Relaxed structures from a DFT study of Cu at the coincidence interface of Al(111) with Ti-terminated TiN(111)

They can include metastable forms and reference structures, such as a clean host or a free molecule. Learned potentials proposed many of the starting structures, and made any amorphous part.

A periodic cell (Al76CuN36Ti48), relaxed in r2SCAN with the first 37 atoms held:
161
Lattice="9.8873 2.4465 0 -7.0623 7.3394 0 0 0 23.5013" pbc="T T T"
N 0.51 1.651 18.989
N 8.289 2.084 19.009
N -2.309 2.472 18.959
N 5.453 2.889 18.996
N 2.589 3.69 18.996
N -0.232 4.516 18.959
N -3.041 5.292 18.959
N 4.726 5.708 18.989
N -5.85 6.094 19.009
N 1.867 6.548 19.009
N -0.931 7.368 18.989
N -3.736 8.148 18.996
Ti -0.648 2.906 20.138
Ti -3.495 3.637 20.138
Ti -1.439 5.737 20.138
Ti 3.514 6.868 20.136
Ti -6.95 7.361 20.136
Ti 0.68 7.838 20.136
Ti 4.964 1.277 20.159
Ti 2.175 2.038 20.159
Ti 7.121 3.331 20.173
Ti 4.229 4.073 20.159
Ti 1.371 4.913 20.173
Ti -4.187 6.482 20.173
Al 6.525 2.104 22.445
Al 3.789 2.462 22.415
Al 0.879 2.618 22.442
Al 5.379 4.905 22.442
Al 2.732 5.011 22.445
Al -1.953 7.204 22.442
Al -4.951 7.612 22.445
Al -1.913 2.465 22.463
Al -0.424 4.862 22.463
Al -3.245 4.953 22.463
Al 9.144 2.446 22.593
Al 1.126 7.108 22.593
Al 3.923 7.619 22.593
Al -0.498 1.645 1.307
Al 5.152 1.635 1.293
Al 2.341 1.675 1.296
Al -1.889 4.099 1.296
Al 0.971 4.098 1.28
Al 3.784 4.089 1.299
Al 6.568 4.066 1.288
Al -0.462 6.53 1.3
Al -3.323 6.573 1.284
Al 5.178 6.561 1.307
Al 2.403 6.532 1.363
Al -6.149 6.589 1.356
Al 0.902 8.947 1.353
Al 0.922 0.856 3.628
Al -0.493 3.283 3.593
Al 2.336 3.277 3.619
Al 5.14 3.285 3.619
Al 7.957 3.292 3.607
Al -4.724 5.749 3.616
Al -1.909 5.744 3.591
Al 0.916 5.716 3.613
Al 3.748 5.722 3.636
Al 6.562 5.732 3.593
Al -3.319 8.194 3.626
Al -0.52 8.183 3.622
Al 2.329 8.185 3.639
Al -1.933 2.489 5.922
Al 6.539 2.477 5.942
Al 9.362 2.508 5.897
Al -3.35 4.917 5.926
Al -0.538 4.915 5.906
Al 2.311 4.926 5.93
Al 5.147 4.916 5.933
Al -4.759 7.386 5.947
Al 0.883 7.357 5.888
Al 3.703 7.354 5.925
Al 0.896 2.505 5.956
Al 3.724 2.491 5.997
Al -1.942 7.365 5.951
Cu 2.234 6.546 7.944
Al -6.249 6.548 8.146
Al -0.594 1.645 8.231
Al 6.506 4.109 8.244
Al -0.442 6.496 8.207
Al 5.067 6.637 8.213
Al 0.89 8.889 8.154
Al 5.13 1.608 8.296
Al 2.255 1.717 8.307
Al -1.93 4.126 8.268
Al 0.965 4.174 8.258
Al 3.728 4.232 8.281
Al -3.379 6.57 8.25
Al 1.883 6.564 10.509
Al -2.28 2.497 10.617
Al 5.473 2.949 10.631
Al 2.54 3.656 10.631
Al -0.267 4.544 10.629
Al -3.016 5.279 10.633
Al -0.882 7.432 10.646
Al -3.676 8.129 10.626
Al 0.536 1.611 10.65
Al 8.337 2.129 10.669
Al 4.712 5.701 10.656
Al -5.799 6.079 10.673
Ti 4.976 1.257 12.849
Ti 4.257 4.096 12.85
Ti 1.439 4.92 12.839
Ti 3.55 6.95 12.847
Ti 0.742 7.775 12.847
Ti 0.039 0.023 12.871
Ti 2.155 2.057 12.851
Ti -0.673 2.879 12.86
Ti 7.092 3.29 12.859
Ti -3.508 3.691 12.861
Ti -1.385 5.741 12.86
Ti -4.203 6.55 12.861
N 1.683 0.427 14.03
N -1.144 1.246 14.022
N 6.626 1.655 14.02
N 3.795 2.468 14.028
N 0.975 3.286 14.017
N -1.855 4.101 14.017
N 5.908 4.506 14.022
N -4.687 4.912 14.018
N 3.082 5.32 14.017
N 0.265 6.143 14.012
N -2.559 6.96 14.024
N 2.384 8.176 14.019
Ti 3.324 0.836 15.24
Ti 0.502 1.653 15.239
Ti 8.272 2.061 15.238
Ti -2.323 2.466 15.236
Ti 5.444 2.876 15.238
Ti 2.614 3.693 15.235
Ti -0.207 4.511 15.233
Ti -3.035 5.319 15.237
Ti 4.731 5.727 15.235
Ti -5.859 6.131 15.239
Ti 1.908 6.548 15.232
Ti -0.912 7.365 15.235
N 0.032 0.017 16.508
N 4.972 1.248 16.508
N 2.149 2.056 16.509
N -0.676 2.875 16.497
N 7.092 3.285 16.504
N -3.509 3.685 16.497
N 4.258 4.095 16.507
N 1.433 4.915 16.502
N -1.389 5.732 16.496
N -4.211 6.538 16.505
N 3.551 6.946 16.506
N 0.733 7.772 16.506
Ti -1.145 1.237 17.779
Ti 6.622 1.662 17.775
Ti 3.791 2.464 17.776
Ti 0.969 3.275 17.772
Ti -1.859 4.094 17.762
Ti 5.904 4.502 17.773
Ti -4.692 4.904 17.778
Ti 3.07 5.316 17.774
Ti 0.258 6.142 17.777
Ti -2.564 6.953 17.773
Ti -5.382 7.753 17.776
Ti 2.378 8.171 17.781

A periodic cell (Al76CuN36Ti48), relaxed in r2SCAN with the first 37 atoms held:
161
Lattice="9.8873 2.4465 0 -7.0623 7.3394 0 0 0 23.5013" pbc="T T T"
N 0.51 1.651 18.989
N 8.289 2.084 19.009
N -2.309 2.472 18.959
N 5.453 2.889 18.996
N 2.589 3.69 18.996
N -0.232 4.516 18.959
N -3.041 5.292 18.959
N 4.726 5.708 18.989
N -5.85 6.094 19.009
N 1.867 6.548 19.009
N -0.931 7.368 18.989
N -3.736 8.148 18.996
Ti -0.648 2.906 20.138
Ti -3.495 3.637 20.138
Ti -1.439 5.737 20.138
Ti 3.514 6.868 20.136
Ti -6.95 7.361 20.136
Ti 0.68 7.838 20.136
Ti 4.964 1.277 20.159
Ti 2.175 2.038 20.159
Ti 7.121 3.331 20.173
Ti 4.229 4.073 20.159
Ti 1.371 4.913 20.173
Ti -4.187 6.482 20.173
Al 6.525 2.104 22.445
Al 3.789 2.462 22.415
Al 0.879 2.618 22.442
Al 5.379 4.905 22.442
Al 2.732 5.011 22.445
Al -1.953 7.204 22.442
Al -4.951 7.612 22.445
Al -1.913 2.465 22.463
Al -0.424 4.862 22.463
Al -3.245 4.953 22.463
Al 9.144 2.446 22.593
Al 1.126 7.108 22.593
Al 3.923 7.619 22.593
Al -0.493 1.677 1.307
Al 2.34 1.706 1.289
Al 5.154 1.667 1.29
Al -1.881 4.129 1.292
Al 0.973 4.131 1.275
Al 3.786 4.12 1.298
Al 6.574 4.098 1.291
Al -3.316 6.602 1.277
Al -0.461 6.56 1.304
Al 5.186 6.594 1.31
Al -6.147 6.622 1.354
Al 2.403 6.565 1.359
Al 0.902 8.978 1.354
Al 0.93 0.905 3.634
Al -0.481 3.336 3.593
Al 2.335 3.331 3.617
Al 5.143 3.34 3.615
Al 7.968 3.342 3.607
Al -4.713 5.803 3.608
Al -1.899 5.793 3.598
Al 0.921 5.769 3.62
Al 3.756 5.775 3.627
Al 6.569 5.784 3.594
Al -3.319 8.247 3.611
Al -0.512 8.235 3.625
Al 2.334 8.233 3.634
Al -1.917 2.58 5.925
Al 6.542 2.564 5.92
Al 9.364 2.571 5.915
Al -3.331 4.991 5.91
Al -0.52 5.022 5.937
Al 2.33 4.975 5.919
Al 5.152 4.992 5.94
Al -1.932 7.442 5.926
Al 0.881 7.428 5.898
Al 3.739 7.438 5.908
Al -4.734 7.451 5.949
Al 3.735 2.545 5.977
Al 0.905 2.571 5.956
Cu -0.559 6.686 8.011
Al 2.311 6.644 8.112
Al 0.823 8.975 8.149
Al -0.587 1.768 8.228
Al 6.537 4.175 8.235
Al 0.907 4.27 8.237
Al -6.214 6.688 8.165
Al -3.3 6.652 8.247
Al 5.175 6.721 8.223
Al 5.141 1.655 8.277
Al 2.275 1.791 8.308
Al 3.771 4.225 8.277
Al -1.873 4.27 8.281
Al -0.867 7.38 10.531
Al 0.535 1.565 10.644
Al -2.285 2.49 10.62
Al 5.49 2.945 10.625
Al 2.532 3.662 10.618
Al -0.268 4.494 10.639
Al -3.038 5.276 10.631
Al 4.704 5.7 10.644
Al -3.679 8.125 10.621
Al 8.32 2.095 10.678
Al 1.886 6.536 10.68
Al 4.066 8.491 10.671
Ti 4.979 1.245 12.833
Ti 2.153 2.047 12.845
Ti 4.254 4.088 12.845
Ti -1.384 5.734 12.842
Ti 0.033 0.01 12.871
Ti -0.674 2.866 12.861
Ti 7.089 3.284 12.862
Ti -3.509 3.685 12.861
Ti 1.435 4.901 12.858
Ti -4.207 6.542 12.858
Ti 3.553 6.941 12.872
Ti 0.73 7.766 12.853
N 1.68 0.42 14.028
N -1.146 1.237 14.024
N 6.62 1.651 14.019
N 3.797 2.457 14.02
N 0.972 3.271 14.023
N -1.855 4.096 14.014
N 5.906 4.5 14.021
N -4.683 4.907 14.024
N 3.081 5.31 14.027
N 0.261 6.133 14.015
N -2.559 6.953 14.015
N 2.377 8.167 14.027
Ti 3.324 0.83 15.235
Ti 0.501 1.645 15.239
Ti 8.269 2.055 15.24
Ti -2.325 2.46 15.237
Ti 5.442 2.869 15.235
Ti 2.615 3.684 15.237
Ti -0.211 4.505 15.234
Ti -3.035 5.315 15.234
Ti 4.732 5.72 15.238
Ti -5.859 6.127 15.242
Ti 1.904 6.542 15.239
Ti -0.916 7.359 15.231
N 0.031 0.013 16.509
N 4.971 1.243 16.506
N 2.149 2.05 16.508
N -0.677 2.87 16.497
N 7.09 3.281 16.504
N -3.509 3.683 16.497
N 4.258 4.09 16.508
N 1.432 4.909 16.503
N -1.389 5.729 16.496
N -4.21 6.535 16.504
N 3.55 6.943 16.509
N 0.729 7.768 16.507
Ti -1.145 1.235 17.779
Ti 6.621 1.66 17.775
Ti 3.791 2.462 17.776
Ti 0.968 3.273 17.773
Ti -1.86 4.093 17.762
Ti 5.904 4.5 17.773
Ti -4.692 4.902 17.779
Ti 3.07 5.314 17.776
Ti 0.258 6.141 17.777
Ti -2.564 6.951 17.771
Ti -5.382 7.751 17.776
Ti 2.377 8.17 17.783

A periodic cell (Al76CuN36Ti48), relaxed in r2SCAN with the first 37 atoms held:
161
Lattice="9.8873 2.4465 0 -7.0623 7.3394 0 0 0 23.5013" pbc="T T T"
N 0.51 1.651 18.989
N 8.289 2.084 19.009
N -2.309 2.472 18.959
N 5.453 2.889 18.996
N 2.589 3.69 18.996
N -0.232 4.516 18.959
N -3.041 5.292 18.959
N 4.726 5.708 18.989
N -5.85 6.094 19.009
N 1.867 6.548 19.009
N -0.931 7.368 18.989
N -3.736 8.148 18.996
Ti -0.648 2.906 20.138
Ti -3.495 3.637 20.138
Ti -1.439 5.737 20.138
Ti 3.514 6.868 20.136
Ti -6.95 7.361 20.136
Ti 0.68 7.838 20.136
Ti 4.964 1.277 20.159
Ti 2.175 2.038 20.159
Ti 7.121 3.331 20.173
Ti 4.229 4.073 20.159
Ti 1.371 4.913 20.173
Ti -4.187 6.482 20.173
Al 6.525 2.104 22.445
Al 3.789 2.462 22.415
Al 0.879 2.618 22.442
Al 5.379 4.905 22.442
Al 2.732 5.011 22.445
Al -1.953 7.204 22.442
Al -4.951 7.612 22.445
Al -1.913 2.465 22.463
Al -0.424 4.862 22.463
Al -3.245 4.953 22.463
Al 9.144 2.446 22.593
Al 1.126 7.108 22.593
Al 3.923 7.619 22.593
Al -0.473 1.635 1.306
Al 5.176 1.623 1.294
Al 2.365 1.662 1.294
Al -1.869 4.088 1.292
Al 0.992 4.087 1.28
Al 3.81 4.076 1.295
Al 6.593 4.054 1.286
Al -0.445 6.518 1.298
Al -3.299 6.56 1.287
Al 5.205 6.551 1.305
Al 2.428 6.52 1.356
Al -6.122 6.578 1.358
Al 0.924 8.935 1.356
Al 0.963 0.833 3.634
Al -0.457 3.266 3.588
Al 2.371 3.258 3.615
Al 5.178 3.266 3.619
Al 7.994 3.271 3.611
Al -4.68 5.732 3.62
Al -1.869 5.725 3.597
Al 0.959 5.698 3.609
Al 3.788 5.702 3.627
Al 6.598 5.715 3.591
Al -3.28 8.171 3.63
Al -0.479 8.159 3.626
Al 2.366 8.161 3.633
Al -1.886 2.469 5.908
Al 0.952 2.455 5.937
Al 6.567 2.451 5.941
Al 9.415 2.466 5.906
Al -3.279 4.913 5.921
Al -0.47 4.887 5.904
Al 2.367 4.888 5.931
Al 0.924 7.331 5.908
Al 3.785 7.348 5.9
Al 3.776 2.462 5.971
Al 5.194 4.91 5.953
Al -4.664 7.347 5.97
Al -1.896 7.333 5.962
Al 2.429 6.536 8.139
Al -6.115 6.59 8.144
Al 0.893 8.916 8.146
Al -0.544 1.632 8.211
Al 0.965 4.071 8.235
Al 6.572 4.076 8.233
Cu -3.243 6.491 8.153
Al -0.468 6.451 8.219
Al 5.243 6.676 8.227
Al 5.109 1.489 8.32
Al 2.326 1.649 8.274
Al -1.886 4.099 8.253
Al 3.831 4.097 8.286
Al 0.542 1.601 10.638
Al -2.29 2.514 10.611
Al 5.452 2.958 10.612
Al 2.52 3.676 10.62
Al -0.265 4.539 10.617
Al -3.041 5.32 10.56
Al 4.654 5.724 10.638
Al -3.682 8.088 10.595
Al 8.319 2.13 10.673
Al 1.84 6.562 10.681
Al -0.857 7.448 10.652
Al 4.031 8.511 10.684
Ti 4.968 1.261 12.841
Ti 2.151 2.056 12.842
Ti -3.516 3.7 12.845
Ti 4.248 4.102 12.844
Ti -1.394 5.744 12.846
Ti -4.21 6.55 12.845
Ti 0.028 0.024 12.872
Ti -0.679 2.877 12.854
Ti 7.08 3.296 12.853
Ti 1.428 4.915 12.859
Ti 3.545 6.953 12.874
Ti 0.73 7.784 12.874
N 1.678 0.427 14.023
N -1.153 1.248 14.02
N 6.613 1.664 14.025
N 3.789 2.471 14.022
N 0.968 3.28 14.018
N -1.862 4.104 14.007
N 5.902 4.514 14.015
N -4.687 4.916 14.018
N 3.075 5.32 14.027
N 0.254 6.144 14.02
N -2.565 6.962 14.016
N 2.377 8.18 14.033
Ti 3.319 0.837 15.235
Ti 0.497 1.655 15.236
Ti 8.265 2.066 15.242
Ti -2.329 2.47 15.231
Ti 5.438 2.879 15.235
Ti 2.61 3.692 15.236
Ti -0.216 4.511 15.233
Ti -3.04 5.322 15.23
Ti 4.729 5.728 15.236
Ti -5.862 6.135 15.241
Ti 1.902 6.549 15.244
Ti -0.921 7.366 15.236
N 0.029 0.018 16.509
N 4.967 1.25 16.507
N 2.146 2.055 16.507
N -0.68 2.874 16.495
N 7.087 3.288 16.503
N -3.511 3.687 16.495
N 4.255 4.096 16.507
N 1.429 4.913 16.503
N -1.392 5.733 16.495
N -4.212 6.54 16.503
N 3.549 6.948 16.509
N 0.727 7.774 16.509
Ti -1.146 1.238 17.778
Ti 6.62 1.662 17.776
Ti 3.789 2.464 17.775
Ti 0.968 3.276 17.773
Ti -1.861 4.095 17.761
Ti 5.903 4.502 17.772
Ti -4.694 4.904 17.777
Ti 3.069 5.316 17.776
Ti 0.256 6.143 17.778
Ti -2.566 6.953 17.771
Ti -5.383 7.753 17.776
Ti 2.377 8.172 17.783

A periodic cell (Al76CuN36Ti48), relaxed in r2SCAN with the first 37 atoms held:
161
Lattice="9.8873 2.4465 0 -7.0623 7.3394 0 0 0 23.5013" pbc="T T T"
N 0.51 1.651 18.989
N 8.289 2.084 19.009
N -2.309 2.472 18.959
N 5.453 2.889 18.996
N 2.589 3.69 18.996
N -0.232 4.516 18.959
N -3.041 5.292 18.959
N 4.726 5.708 18.989
N -5.85 6.094 19.009
N 1.867 6.548 19.009
N -0.931 7.368 18.989
N -3.736 8.148 18.996
Ti -0.648 2.906 20.138
Ti -3.495 3.637 20.138
Ti -1.439 5.737 20.138
Ti 3.514 6.868 20.136
Ti -6.95 7.361 20.136
Ti 0.68 7.838 20.136
Ti 4.964 1.277 20.159
Ti 2.175 2.038 20.159
Ti 7.121 3.331 20.173
Ti 4.229 4.073 20.159
Ti 1.371 4.913 20.173
Ti -4.187 6.482 20.173
Al 6.525 2.104 22.445
Al 3.789 2.462 22.415
Al 0.879 2.618 22.442
Al 5.379 4.905 22.442
Al 2.732 5.011 22.445
Al -1.953 7.204 22.442
Al -4.951 7.612 22.445
Al -1.913 2.465 22.463
Al -0.424 4.862 22.463
Al -3.245 4.953 22.463
Al 9.144 2.446 22.593
Al 1.126 7.108 22.593
Al 3.923 7.619 22.593
Al 5.175 1.645 1.292
Al -0.473 1.652 1.3
Al 2.362 1.684 1.292
Al -1.867 4.103 1.296
Al 0.992 4.104 1.278
Al 3.804 4.098 1.295
Al 6.59 4.074 1.288
Al -0.445 6.534 1.301
Al -3.301 6.581 1.279
Al 5.202 6.57 1.307
Al 2.424 6.54 1.358
Al -6.125 6.598 1.355
Al 0.923 8.953 1.356
Al 0.96 0.868 3.629
Al -0.453 3.292 3.592
Al 2.367 3.286 3.628
Al 5.17 3.298 3.621
Al 7.996 3.303 3.606
Al 0.951 5.728 3.612
Al 3.781 5.734 3.629
Al 6.594 5.744 3.589
Al -4.685 5.764 3.609
Al -1.874 5.756 3.593
Al -3.282 8.209 3.619
Al -0.482 8.193 3.626
Al 2.363 8.193 3.632
Al -1.881 2.502 5.903
Al 6.559 2.499 5.928
Al 9.407 2.511 5.897
Al -3.285 4.937 5.909
Al -0.472 4.92 5.914
Al 2.36 4.932 5.924
Al 5.177 4.93 5.94
Al -4.701 7.416 5.942
Al -1.892 7.386 5.942
Al 0.928 7.376 5.901
Al 3.788 7.398 5.908
Al 0.972 2.482 5.973
Al 3.742 2.483 6.016
Al 2.418 6.579 8.133
Al 0.905 8.984 8.129
Al -0.538 1.699 8.199
Al 1.006 4.066 8.246
Al 6.562 4.118 8.23
Al -0.429 6.498 8.207
Al -3.33 6.633 8.239
Al -6.133 6.704 8.162
Al 5.21 6.667 8.216
Al 5.121 1.619 8.299
Cu 2.312 1.73 8.348
Al -1.877 4.13 8.258
Al 3.803 4.125 8.282
Al 0.57 1.575 10.616
Al -2.28 2.499 10.61
Al 5.48 2.964 10.628
Al 2.528 3.658 10.625
Al -0.261 4.543 10.613
Al -3.03 5.288 10.614
Al 4.661 5.712 10.64
Al -0.904 7.434 10.642
Al -3.712 8.154 10.587
Al 8.319 2.11 10.673
Al 1.83 6.563 10.674
Al 4.05 8.487 10.672
Ti 4.967 1.259 12.842
Ti 2.148 2.055 12.847
Ti -0.675 2.873 12.847
Ti 4.248 4.097 12.845
Ti -4.21 6.55 12.848
Ti 0.032 0.02 12.867
Ti 7.085 3.292 12.858
Ti -3.515 3.691 12.851
Ti 1.431 4.912 12.857
Ti -1.389 5.738 12.855
Ti 3.546 6.948 12.871
Ti 0.727 7.78 12.868
N 1.678 0.425 14.024
N -1.149 1.245 14.019
N 6.613 1.661 14.024
N 3.789 2.468 14.024
N 0.968 3.278 14.019
N -1.859 4.098 14.009
N 5.902 4.507 14.019
N -4.687 4.914 14.018
N 3.077 5.317 14.027
N 0.257 6.141 14.021
N -2.565 6.96 14.017
N 2.377 8.177 14.029
Ti 3.32 0.835 15.236
Ti 0.497 1.652 15.236
Ti 8.267 2.062 15.241
Ti -2.327 2.467 15.232
Ti 5.439 2.876 15.237
Ti 2.611 3.691 15.238
Ti -0.214 4.508 15.233
Ti -3.04 5.32 15.232
Ti 4.729 5.726 15.236
Ti -5.862 6.133 15.24
Ti 1.902 6.547 15.242
Ti -0.92 7.364 15.236
N 0.029 0.017 16.508
N 4.968 1.248 16.508
N 2.146 2.054 16.508
N -0.679 2.873 16.496
N 7.088 3.286 16.503
N -3.511 3.685 16.495
N 4.255 4.095 16.508
N 1.43 4.912 16.504
N -1.392 5.732 16.496
N -4.212 6.538 16.503
N 3.549 6.946 16.508
N 0.728 7.773 16.508
Ti -1.146 1.237 17.778
Ti 6.62 1.661 17.776
Ti 3.789 2.463 17.776
Ti 0.968 3.275 17.773
Ti -1.861 4.094 17.761
Ti 5.903 4.501 17.773
Ti -4.693 4.904 17.778
Ti 3.069 5.316 17.776
Ti 0.257 6.142 17.778
Ti -2.566 6.953 17.772
Ti -5.383 7.753 17.775
Ti 2.377 8.172 17.783

A periodic cell (Al76CuN36Ti48), relaxed in r2SCAN with the first 37 atoms held:
161
Lattice="9.8873 2.4465 0 -7.0623 7.3394 0 0 0 23.5013" pbc="T T T"
N 0.51 1.651 18.989
N 8.289 2.084 19.009
N -2.309 2.472 18.959
N 5.453 2.889 18.996
N 2.589 3.69 18.996
N -0.232 4.516 18.959
N -3.041 5.292 18.959
N 4.726 5.708 18.989
N -5.85 6.094 19.009
N 1.867 6.548 19.009
N -0.931 7.368 18.989
N -3.736 8.148 18.996
Ti -0.648 2.906 20.138
Ti -3.495 3.637 20.138
Ti -1.439 5.737 20.138
Ti 3.514 6.868 20.136
Ti -6.95 7.361 20.136
Ti 0.68 7.838 20.136
Ti 4.964 1.277 20.159
Ti 2.175 2.038 20.159
Ti 7.121 3.331 20.173
Ti 4.229 4.073 20.159
Ti 1.371 4.913 20.173
Ti -4.187 6.482 20.173
Al 6.525 2.104 22.445
Al 3.789 2.462 22.415
Al 0.879 2.618 22.442
Al 5.379 4.905 22.442
Al 2.732 5.011 22.445
Al -1.953 7.204 22.442
Al -4.951 7.612 22.445
Al -1.913 2.465 22.463
Al -0.424 4.862 22.463
Al -3.245 4.953 22.463
Al 9.144 2.446 22.593
Al 1.126 7.108 22.593
Al 3.923 7.619 22.593
Al -0.47 1.645 1.302
Al 5.182 1.629 1.293
Al 2.367 1.672 1.293
Al -1.865 4.092 1.298
Al 0.994 4.095 1.277
Al 3.815 4.086 1.293
Al 6.6 4.062 1.282
Al -0.44 6.523 1.301
Al -3.295 6.565 1.28
Al 5.209 6.558 1.305
Al 2.429 6.529 1.357
Al -6.123 6.587 1.358
Al 0.93 8.941 1.358
Al 0.964 0.849 3.625
Al -0.451 3.277 3.597
Al 2.38 3.271 3.616
Al 5.186 3.278 3.616
Al 8.004 3.286 3.609
Al -4.674 5.741 3.61
Al -1.862 5.73 3.599
Al 0.962 5.706 3.613
Al 3.795 5.716 3.625
Al 6.608 5.726 3.598
Al -3.274 8.185 3.615
Al -0.468 8.168 3.623
Al 2.372 8.173 3.641
Al -1.878 2.501 5.931
Al 0.955 2.473 5.934
Al 6.587 2.476 5.931
Al 9.417 2.495 5.907
Al -3.252 4.903 5.931
Al -0.483 4.893 5.933
Al 2.371 4.895 5.932
Al 5.196 4.91 5.934
Al 0.937 7.338 5.91
Al -4.68 7.373 5.931
Al -1.872 7.361 5.935
Al 3.809 7.357 5.908
Al 3.781 2.468 5.982
Al 2.433 6.538 8.134
Al -6.132 6.595 8.136
Al 0.926 8.94 8.134
Al -0.56 1.713 8.229
Al 0.956 4.083 8.22
Al 6.599 4.108 8.217
Al -0.453 6.42 8.233
Al -3.272 6.548 8.22
Al 5.299 6.608 8.225
Al 5.184 1.578 8.296
Al 2.31 1.694 8.297
Cu -1.87 4.098 8.252
Al 3.849 4.126 8.293
Al 0.543 1.588 10.645
Al -2.282 2.518 10.592
Al 5.46 2.968 10.617
Al 2.519 3.668 10.616
Al -0.276 4.534 10.593
Al -3.02 5.262 10.595
Al 4.646 5.723 10.645
Al -0.883 7.443 10.646
Al -3.675 8.114 10.619
Al 8.318 2.124 10.671
Al -5.834 6.066 10.674
Al 1.829 6.565 10.672
Ti 4.97 1.262 12.846
Ti 2.149 2.055 12.846
Ti -0.68 2.877 12.848
Ti -3.516 3.693 12.848
Ti 4.245 4.099 12.845
Ti -1.39 5.741 12.848
Ti 0.03 0.021 12.871
Ti 7.083 3.298 12.853
Ti 1.426 4.912 12.853
Ti -4.206 6.546 12.854
Ti 3.544 6.952 12.87
Ti 0.729 7.783 12.87
N 1.678 0.425 14.025
N -1.151 1.248 14.018
N 6.615 1.664 14.024
N 3.789 2.469 14.025
N 0.966 3.279 14.017
N -1.862 4.101 14.008
N 5.901 4.51 14.017
N -4.688 4.913 14.019
N 3.074 5.32 14.025
N 0.256 6.143 14.019
N -2.563 6.96 14.018
N 2.377 8.178 14.031
Ti 3.319 0.836 15.237
Ti 0.497 1.653 15.236
Ti 8.266 2.064 15.241
Ti -2.328 2.468 15.232
Ti 5.439 2.878 15.236
Ti 2.61 3.692 15.236
Ti -0.215 4.51 15.232
Ti -3.04 5.32 15.232
Ti 4.729 5.727 15.236
Ti -5.862 6.134 15.241
Ti 1.902 6.548 15.241
Ti -0.92 7.365 15.236
N 0.03 0.018 16.508
N 4.968 1.249 16.508
N 2.146 2.054 16.508
N -0.68 2.874 16.495
N 7.088 3.287 16.503
N -3.511 3.686 16.495
N 4.254 4.096 16.507
N 1.429 4.913 16.503
N -1.392 5.732 16.495
N -4.211 6.538 16.503
N 3.549 6.947 16.508
N 0.727 7.774 16.508
Ti -1.146 1.237 17.778
Ti 6.62 1.662 17.776
Ti 3.789 2.464 17.776
Ti 0.967 3.275 17.772
Ti -1.861 4.094 17.761
Ti 5.903 4.502 17.772
Ti -4.693 4.904 17.778
Ti 3.068 5.316 17.776
Ti 0.257 6.142 17.778
Ti -2.565 6.953 17.772
Ti -5.383 7.753 17.776
Ti 2.376 8.172 17.783
